Relaxed structures: V2Mn3CoSi2

One point defect at a time was put into V2Mn3CoSi2: V vacancy (next to 1 Co and 7 Mn); Mn vacancy (site 1 of 3); V-on-Co antisite. The perfect cell has 32 atoms. Its lattice was held, and the atoms relaxed.

A neutral V vacancy (next to 1 Co and 7 Mn) in V2Mn3CoSi2 (R3m), 32-atom cell, spin-polarized, relaxed in r2SCAN (doubtful):
{"group": "R3m", "cell": {"a": 7.916, "c": 19.382}, "sites": [["Co", "3a", 0, 0, 0.8782], ["Co", "9b", 0.167, 0.334, 0.2115], ["Mn", "3a", 0, 0, 0.1261], ["Mn", "3a", 0, 0, 0.3775], ["Mn", "3a", 0, 0, 0.6281], ["Mn", "9b", 0.0065, 0.5032, 0.6294], ["Mn", "9b", 0.1673, 0.3346, 0.4613], ["Mn", "9b", 0.1721, 0.3442, 0.7097], ["Si", "3a", 0, 0, 0.2524], ["Si", "3a", 0, 0, 0.7535], ["Si", "9b", 0.1669, 0.3338, 0.5845], ["Si", "9b", 0.1681, 0.3363, 0.0874], ["V", "3a", 0, 0, 0.5006], ["V", "9b", 0.001, 0.5005, 0.0026], ["V", "9b", 0.001, 0.5005, 0.5012]]}

A neutral V vacancy (next to 1 Co and 7 Mn) in V2Mn3CoSi2 (R3m), 32-atom cell, spin-polarized, relaxed in PBEsol:
{"group": "R3m", "cell": {"a": 7.895, "c": 19.312}, "sites": [["Co", "3a", 0, 0, 0.8771], ["Co", "9b", 0.1677, 0.3355, 0.2108], ["Mn", "3a", 0, 0, 0.1294], ["Mn", "3a", 0, 0, 0.3783], ["Mn", "3a", 0, 0, 0.6266], ["Mn", "9b", 0.0018, 0.5009, 0.6276], ["Mn", "9b", 0.1667, 0.3334, 0.4622], ["Mn", "9b", 0.1696, 0.3393, 0.7109], ["Si", "3a", 0, 0, 0.2533], ["Si", "3a", 0, 0, 0.7523], ["Si", "9b", 0.0014, 0.5007, 0.7522], ["Si", "9b", 0.168, 0.3361, 0.5866], ["V", "3a", 0, 0, 0.4994], ["V", "9b", 0.0004, 0.5002, 0.0034], ["V", "9b", 0.0004, 0.5002, 0.5006]]}

A neutral Mn vacancy (site 1 of 3) in V2Mn3CoSi2 (R3m), 32-atom cell, relaxed in r2SCAN:
{"group": "R3m", "cell": {"a": 7.916, "c": 19.382}, "sites": [["Co", "3a", 0, 0, 0.3771], ["Co", "9b", 0.1669, 0.3338, 0.711], ["Mn", "3a", 0, 0, 0.1257], ["Mn", "3a", 0, 0, 0.6297], ["Mn", "9b", 0.0001, 0.5001, 0.6297], ["Mn", "9b", 0.0006, 0.5003, 0.1257], ["Mn", "9b", 0.1668, 0.3335, 0.2116], ["Si", "3a", 0, 0, 0.2508], ["Si", "3a", 0, 0, 0.7579], ["Si", "9b", 0.0011, 0.5005, 0.754], ["Si", "9b", 0.1698, 0.3395, 0.5839], ["V", "3a", 0, 0, 0.504], ["V", "3a", 0, 0, 0.9949], ["V", "9b", 0.0115, 0.5058, 0.5053], ["V", "9b", 0.1672, 0.3343, 0.3335]]}

A neutral Mn vacancy (site 1 of 3) in V2Mn3CoSi2 (R3m), 32-atom cell, relaxed in PBEsol:
{"group": "R3m", "cell": {"a": 7.895, "c": 19.312}, "sites": [["Co", "3a", 0, 0, 0.377], ["Co", "9b", 0.1669, 0.3338, 0.7111], ["Mn", "3a", 0, 0, 0.1262], ["Mn", "3a", 0, 0, 0.6296], ["Mn", "9b", 0.0002, 0.5001, 0.6296], ["Mn", "9b", 0.0008, 0.5004, 0.126], ["Mn", "9b", 0.1668, 0.3336, 0.2119], ["Si", "3a", 0, 0, 0.2513], ["Si", "3a", 0, 0, 0.7581], ["Si", "9b", 0.0008, 0.5004, 0.7536], ["Si", "9b", 0.1707, 0.3415, 0.584], ["V", "3a", 0, 0, 0.5038], ["V", "3a", 0, 0, 0.9945], ["V", "9b", 0.0118, 0.5059, 0.5051], ["V", "9b", 0.1674, 0.3347, 0.3332]]}

A neutral V-on-Co antisite in V2Mn3CoSi2 (R3m), 32-atom cell, spin-polarized, relaxed in r2SCAN:
{"group": "R3m", "cell": {"a": 7.916, "c": 19.382}, "sites": [["Co", "9b", 0.0007, 0.5004, 0.8774], ["Mn", "3a", 0, 0, 0.1288], ["Mn", "3a", 0, 0, 0.3782], ["Mn", "3a", 0, 0, 0.6261], ["Mn", "9b", 0.0024, 0.5012, 0.1287], ["Mn", "9b", 0.1669, 0.3337, 0.7116], ["Mn", "9b", 0.1678, 0.3357, 0.96], ["Si", "3a", 0, 0, 0.2538], ["Si", "3a", 0, 0, 0.7498], ["Si", "9b", 0.0046, 0.5023, 0.254], ["Si", "9b", 0.1669, 0.3338, 0.085], ["V", "3a", 0, 0, 0.0039], ["V", "3a", 0, 0, 0.5003], ["V", "3a", 0, 0, 0.8776], ["V", "9b", 0.0007, 0.5003, 0.0038], ["V", "9b", 0.0015, 0.5008, 0.5009]]}

A neutral V-on-Co antisite in V2Mn3CoSi2 (R3m), 32-atom cell, spin-polarized, relaxed in PBEsol:
{"group": "R3m", "cell": {"a": 7.895, "c": 19.312}, "sites": [["Co", "9b", 0.0001, 0.5001, 0.8775], ["Mn", "3a", 0, 0, 0.1289], ["Mn", "3a", 0, 0, 0.3779], ["Mn", "3a", 0, 0, 0.6256], ["Mn", "9b", 0.0003, 0.5002, 0.378], ["Mn", "9b", 0.0015, 0.5007, 0.1289], ["Mn", "9b", 0.167, 0.334, 0.9598], ["Si", "3a", 0, 0, 0.2532], ["Si", "3a", 0, 0, 0.7497], ["Si", "9b", 0.0004, 0.5002, 0.7518], ["Si", "9b", 0.005, 0.5025, 0.254], ["V", "3a", 0, 0, 0.005], ["V", "3a", 0, 0, 0.5], ["V", "3a", 0, 0, 0.8775], ["V", "9b", 0.0006, 0.5003, 0.501], ["V", "9b", 0.1668, 0.3337, 0.3373]]}
